Relaxed point defects in Ti3GeO8 (C222)

Each is one defect in a periodic cell, named by the atoms that it adds and removes. Nearby atoms may have rearranged, and its site needn't be the most stable one. Unless it was free, the lattice is the bulk crystal's, which may come from another functional.

Fe in place of one Ge atom (FeGe5O48Ti18, charge -2, atomic moments summing to 3.9 μB), loosely relaxed in r2SCAN:
72
Lattice="0 -9.5649 0 0 0 -10.5933 7.9446 -4.7824 -5.2967" pbc="T T T"
Ti 7.943 -4.823 -15.887
Ti 6.636 -11.972 -14.565
O 6.641 -9.972 -14.528
O 6.598 -4.411 -14.543
O 7.937 -7.662 -13.27
O 5.307 -6.69 -13.254
O 5.307 -12.442 -13.218
O 7.93 -11.472 -13.208
Ge 5.291 -4.783 -13.238
O 3.963 -9.949 -11.951
Ti 3.979 -11.955 -11.916
O 6.647 -9.159 -11.948
Ti 6.633 -7.162 -11.923
O 6.597 -5.16 -11.935
O 3.98 -4.392 -11.947
Ti 7.942 -14.306 -10.59
O 7.907 -12.339 -10.555
O 5.261 -11.51 -10.568
Ti 5.296 -9.528 -10.591
O 0.037 -7.624 -10.564
O 5.334 -7.558 -10.625
O 2.675 -6.74 -10.63
Ti 2.646 -4.784 -10.575
O 2.627 -2.831 -10.622
Ti 6.604 -11.944 -9.267
O 1.29 -10.035 -9.307
O 4.009 -9.101 -9.307
Ti 3.953 -7.182 -9.26
O 3.994 -5.134 -9.262
O 1.298 -4.439 -9.262
Ti 1.341 -2.388 -9.259
O 6.636 -9.941 -9.244
O 6.594 -4.379 -9.234
O 7.931 -7.661 -7.962
O 5.303 -6.691 -7.97
O 5.305 -12.446 -7.909
O 7.932 -11.474 -7.926
Fe 2.648 -9.558 -7.934
O 2.644 -7.482 -7.947
Ge 0.003 -4.786 -7.942
Ge 5.29 -4.786 -7.943
O 2.648 -2.091 -7.946
O 6.595 -5.192 -6.654
O 4.015 -10.034 -6.595
O 6.645 -9.191 -6.636
O 1.274 -9.1 -6.593
Ti 1.336 -7.178 -6.636
Ti 6.603 -7.19 -6.625
O 1.301 -5.132 -6.623
O 3.994 -4.439 -6.623
Ti 3.959 -2.391 -6.636
O 5.328 -11.577 -5.261
Ti 5.297 -9.609 -5.293
O 5.263 -7.625 -5.32
O 7.908 -6.793 -5.328
O 2.627 -6.74 -5.263
Ti 2.647 -4.784 -5.311
O 2.664 -2.829 -5.266
O 0.028 -1.942 -5.317
Ti 3.973 -7.178 -3.978
Ti 1.318 -2.39 -3.979
O 1.333 -9.948 -3.943
O 3.961 -9.184 -3.943
O 3.981 -5.177 -3.939
O 1.314 -4.391 -3.938
Ge 2.647 -9.564 -2.648
O 2.65 -7.66 -2.648
Ge 0.003 -4.786 -2.646
O 2.644 -1.906 -2.649
O 1.331 -9.184 -1.358
O 1.312 -5.176 -1.352
Ti 1.317 -7.179 -1.321

Fe in place of one Ge atom (FeGe5O48Ti18, atomic moments summing to 3.9 μB), loosely relaxed in r2SCAN:
72
Lattice="0 -9.5649 0 0 0 -10.5933 7.9446 -4.7824 -5.2967" pbc="T T T"
Ti 6.637 -11.972 -14.55
O 6.646 -9.958 -14.527
O 6.606 -4.401 -14.542
O 5.305 -6.69 -13.253
O 5.304 -12.445 -13.235
Ge 5.287 -4.786 -13.24
O 3.97 -9.955 -11.956
O 6.664 -9.162 -11.951
Ti 6.636 -7.161 -11.932
O 6.593 -5.166 -11.931
O 3.978 -4.392 -11.94
Ti 3.973 -2.392 -11.919
O 7.925 -12.361 -10.567
O 5.299 -11.52 -10.6
Ti 5.318 -9.56 -10.618
O 5.308 -7.58 -10.623
O 2.636 -6.754 -10.578
O 7.939 -6.739 -10.586
Ti 2.651 -4.786 -10.579
Ti 7.919 -4.779 -10.569
O 2.656 -2.817 -10.583
Ti 6.601 -11.942 -9.257
O 1.314 -9.966 -9.264
O 4.015 -9.159 -9.298
Ti 3.981 -7.22 -9.293
O 1.312 -4.386 -9.252
Ti 1.308 -2.363 -9.297
O 6.641 -9.948 -9.249
O 3.974 -5.181 -9.244
O 6.582 -4.378 -9.227
O 0.029 -6.7 -7.953
O 0.024 -2.858 -7.951
O 5.268 -12.423 -7.939
O 7.935 -11.473 -7.932
Fe 2.651 -9.599 -7.939
O 2.649 -7.731 -7.942
O 7.936 -7.663 -7.947
O 5.272 -6.7 -7.944
Ge 0.028 -4.78 -7.942
Ge 5.267 -4.781 -7.945
O 2.649 -1.883 -7.944
O 6.586 -5.177 -6.65
Ti 3.988 -11.93 -6.594
O 3.975 -9.965 -6.618
O 1.28 -9.158 -6.587
O 6.634 -9.186 -6.64
Ti 1.31 -7.22 -6.599
Ti 6.602 -7.185 -6.64
O 1.318 -5.181 -6.642
O 3.982 -4.385 -6.635
O 7.933 -12.396 -5.306
O 5.307 -11.535 -5.274
Ti 5.323 -9.566 -5.267
O 5.304 -7.612 -5.289
O 2.656 -6.754 -5.309
O 7.935 -6.754 -5.32
Ti 2.642 -4.786 -5.309
Ti 7.923 -4.787 -5.322
O 2.637 -2.817 -5.306
O 3.956 -9.18 -3.952
Ti 3.971 -7.176 -3.975
Ti 1.32 -2.392 -3.974
O 1.323 -9.956 -3.932
O 3.978 -5.178 -3.949
O 1.316 -4.391 -3.947
Ge 2.648 -9.569 -2.648
O 2.647 -7.661 -2.645
Ge 0.006 -4.786 -2.647
O 2.647 -1.913 -2.647
O 1.34 -9.182 -1.342
Ti 1.322 -7.176 -1.325
O 1.313 -5.179 -1.343

Fe in place of one Ge atom (FeGe5O48Ti18, charge +2, atomic moments summing to 3.7 μB), loosely relaxed in r2SCAN:
72
Lattice="0 -9.5649 0 0 0 -10.5933 7.9446 -4.7824 -5.2967" pbc="T T T"
Ti 6.621 -11.964 -14.565
O 6.649 -9.942 -14.533
O 6.622 -4.398 -14.536
O 5.289 -12.442 -13.261
O 5.289 -6.688 -13.22
Ge 5.297 -4.782 -13.241
O 3.95 -9.941 -11.927
O 6.648 -9.191 -11.95
Ti 6.624 -7.172 -11.919
O 6.627 -5.168 -11.948
O 3.991 -4.392 -11.932
Ti 3.971 -2.401 -11.925
Ti 5.345 -9.59 -10.651
O 5.326 -11.537 -10.626
O 5.281 -7.639 -10.579
O 2.631 -6.759 -10.573
O 7.915 -6.757 -10.561
Ti 2.645 -4.784 -10.605
O 2.662 -2.812 -10.572
O 0.012 -1.931 -10.578
Ti 7.89 -4.812 -10.534
Ti 6.616 -11.953 -9.268
Ti 3.973 -7.171 -9.281
Ti 1.321 -2.395 -9.279
O 6.62 -9.953 -9.244
O 1.359 -9.886 -9.218
O 3.935 -9.25 -9.215
O 3.974 -5.199 -9.244
O 1.322 -4.371 -9.242
O 6.589 -4.41 -9.235
O 5.273 -12.435 -7.968
O 0.023 -6.699 -7.972
Fe 2.645 -9.565 -7.948
Ge 7.942 -9.568 -7.945
O 2.644 -7.706 -7.945
O 5.273 -6.698 -7.921
Ge 0.03 -4.785 -7.946
Ge 5.264 -4.784 -7.944
O 0.019 -2.87 -7.923
O 2.65 -1.862 -7.943
O 3.927 -9.877 -6.662
O 1.366 -9.253 -6.663
O 6.607 -9.183 -6.659
Ti 1.317 -7.17 -6.608
Ti 6.619 -7.178 -6.623
O 1.315 -5.195 -6.639
O 6.587 -5.161 -6.649
O 3.975 -4.372 -6.642
Ti 3.978 -2.398 -6.61
Ti 7.895 -4.761 -5.351
O 7.911 -12.381 -5.331
O 5.285 -11.493 -5.314
O 0.011 -7.64 -5.311
O 5.327 -7.597 -5.261
O 2.663 -6.758 -5.319
Ti 2.647 -4.785 -5.285
O 2.636 -2.811 -5.314
Ti 5.348 -9.538 -5.238
O 1.339 -9.943 -3.955
O 3.951 -9.192 -3.959
Ti 3.971 -7.166 -3.961
O 1.307 -4.392 -3.951
Ti 1.326 -2.403 -3.964
O 3.986 -5.176 -3.95
O 0.002 -6.69 -2.665
Ge 2.647 -9.568 -2.647
O 2.647 -7.664 -2.647
O 0.008 -2.88 -2.623
O 2.648 -1.906 -2.647
O 1.343 -9.192 -1.334
Ti 1.322 -7.169 -1.334
O 1.303 -5.176 -1.339

Fe in place of one Ge atom (FeGe5O48Ti18, charge -1, atomic moments summing to 4.9 μB), loosely relaxed in r2SCAN:
72
Lattice="0 -9.5649 0 0 0 -10.5933 7.9446 -4.7824 -5.2967" pbc="T T T"
Ti 6.631 -11.971 -14.565
O 6.636 -9.969 -14.528
O 6.605 -4.408 -14.543
O 7.936 -7.662 -13.262
O 5.305 -6.69 -13.251
O 5.304 -12.444 -13.23
O 7.94 -11.473 -13.225
Ge 5.293 -4.785 -13.24
O 3.959 -9.95 -11.942
O 6.643 -9.164 -11.943
Ti 6.632 -7.164 -11.921
O 6.605 -5.162 -11.937
O 3.983 -4.39 -11.945
Ti 3.974 -2.394 -11.916
Ti 7.938 -14.317 -10.586
O 7.917 -12.352 -10.567
O 5.277 -11.512 -10.582
Ti 5.3 -9.536 -10.6
O 0.015 -7.623 -10.583
O 5.317 -7.57 -10.621
O 2.657 -6.741 -10.613
Ti 2.646 -4.784 -10.58
O 2.635 -2.828 -10.614
Ti 6.607 -11.945 -9.268
O 1.298 -10.021 -9.282
O 4.002 -9.114 -9.28
Ti 3.959 -7.176 -9.261
O 3.993 -5.144 -9.261
O 1.3 -4.426 -9.26
Ti 1.336 -2.392 -9.259
O 6.632 -9.945 -9.245
O 6.6 -4.381 -9.236
O 7.934 -7.662 -7.953
O 5.299 -6.688 -7.961
O 5.301 -12.443 -7.923
O 7.935 -11.473 -7.934
Fe 2.647 -9.559 -7.945
O 2.646 -7.504 -7.945
Ge 0.005 -4.785 -7.943
Ge 5.289 -4.784 -7.944
O 2.648 -2.068 -7.945
O 6.598 -5.187 -6.65
O 3.99 -10.02 -6.6
O 6.635 -9.191 -6.639
O 1.297 -9.114 -6.601
Ti 1.335 -7.176 -6.631
Ti 6.607 -7.188 -6.624
O 1.301 -5.145 -6.625
O 3.994 -4.425 -6.627
Ti 3.957 -2.392 -6.633
O 5.322 -11.563 -5.271
Ti 5.301 -9.6 -5.29
O 5.278 -7.622 -5.307
O 7.919 -6.78 -5.323
O 2.638 -6.742 -5.276
Ti 2.648 -4.784 -5.308
Ti 7.938 -4.817 -5.303
O 2.658 -2.827 -5.275
O 0.017 -1.947 -5.307
Ti 3.974 -7.177 -3.976
Ti 1.319 -2.393 -3.976
O 1.333 -9.951 -3.943
O 3.961 -9.182 -3.943
O 3.982 -5.178 -3.942
O 1.313 -4.39 -3.941
Ge 2.647 -9.566 -2.647
O 2.647 -7.661 -2.646
Ge 0.002 -4.785 -2.647
O 2.647 -1.907 -2.647
O 1.311 -5.178 -1.351
O 1.335 -9.183 -1.348
Ti 1.32 -7.177 -1.323

Fe in place of one Ge atom (FeGe5O48Ti18, charge +1, atomic moments summing to 2.9 μB), loosely relaxed in r2SCAN:
72
Lattice="0 -9.5649 0 0 0 -10.5933 7.9446 -4.7824 -5.2967" pbc="T T T"
Ti 6.62 -11.965 -14.563
O 6.638 -9.944 -14.53
O 6.612 -4.393 -14.54
O 5.293 -12.443 -13.249
O 5.292 -6.691 -13.231
Ge 5.294 -4.786 -13.239
O 3.959 -9.955 -11.937
O 6.647 -9.185 -11.941
Ti 6.621 -7.174 -11.922
O 6.609 -5.175 -11.938
O 3.984 -4.394 -11.936
Ti 3.967 -2.398 -11.922
O 5.315 -11.535 -10.612
Ti 5.325 -9.588 -10.627
O 5.283 -7.63 -10.59
O 2.63 -6.753 -10.57
O 7.926 -6.753 -10.575
Ti 2.646 -4.783 -10.592
Ti 7.913 -4.807 -10.557
O 2.658 -2.816 -10.573
O 0.007 -1.942 -10.589
Ti 6.616 -11.955 -9.266
Ti 3.974 -7.191 -9.282
Ti 1.316 -2.375 -9.28
O 6.628 -9.958 -9.245
O 1.354 -9.928 -9.227
O 3.943 -9.207 -9.224
O 3.979 -5.193 -9.245
O 1.316 -4.375 -9.243
O 6.6 -4.404 -9.237
O 5.277 -12.437 -7.96
O 0.022 -6.695 -7.969
Fe 2.654 -9.567 -7.936
Ge 7.944 -9.567 -7.943
O 2.649 -7.702 -7.941
O 5.276 -6.696 -7.929
Ge 0.024 -4.781 -7.943
Ge 5.274 -4.784 -7.944
O 0.012 -2.87 -7.933
O 2.649 -1.862 -7.942
O 3.929 -9.919 -6.66
O 1.352 -9.207 -6.662
Ti 3.979 -11.948 -6.612
O 6.623 -9.177 -6.645
Ti 1.315 -7.191 -6.612
Ti 6.616 -7.175 -6.628
O 1.313 -5.193 -6.641
O 6.596 -5.168 -6.647
O 3.981 -4.375 -6.641
Ti 7.921 -14.331 -5.328
O 7.918 -12.384 -5.319
O 5.29 -11.5 -5.307
Ti 5.333 -9.543 -5.254
O 0.004 -7.63 -5.305
O 5.316 -7.598 -5.275
O 2.659 -6.753 -5.316
Ti 2.645 -4.785 -5.293
O 2.636 -2.817 -5.315
O 1.336 -9.955 -3.951
O 3.955 -9.178 -3.954
Ti 3.968 -7.172 -3.97
Ti 1.326 -2.398 -3.97
O 3.983 -5.176 -3.95
O 1.311 -4.394 -3.949
O 0.001 -6.692 -2.657
Ge 2.648 -9.568 -2.647
O 2.648 -7.66 -2.645
O 0.001 -2.879 -2.637
O 2.646 -1.91 -2.646
O 1.34 -9.179 -1.34
Ti 1.324 -7.173 -1.33
O 1.307 -5.176 -1.341
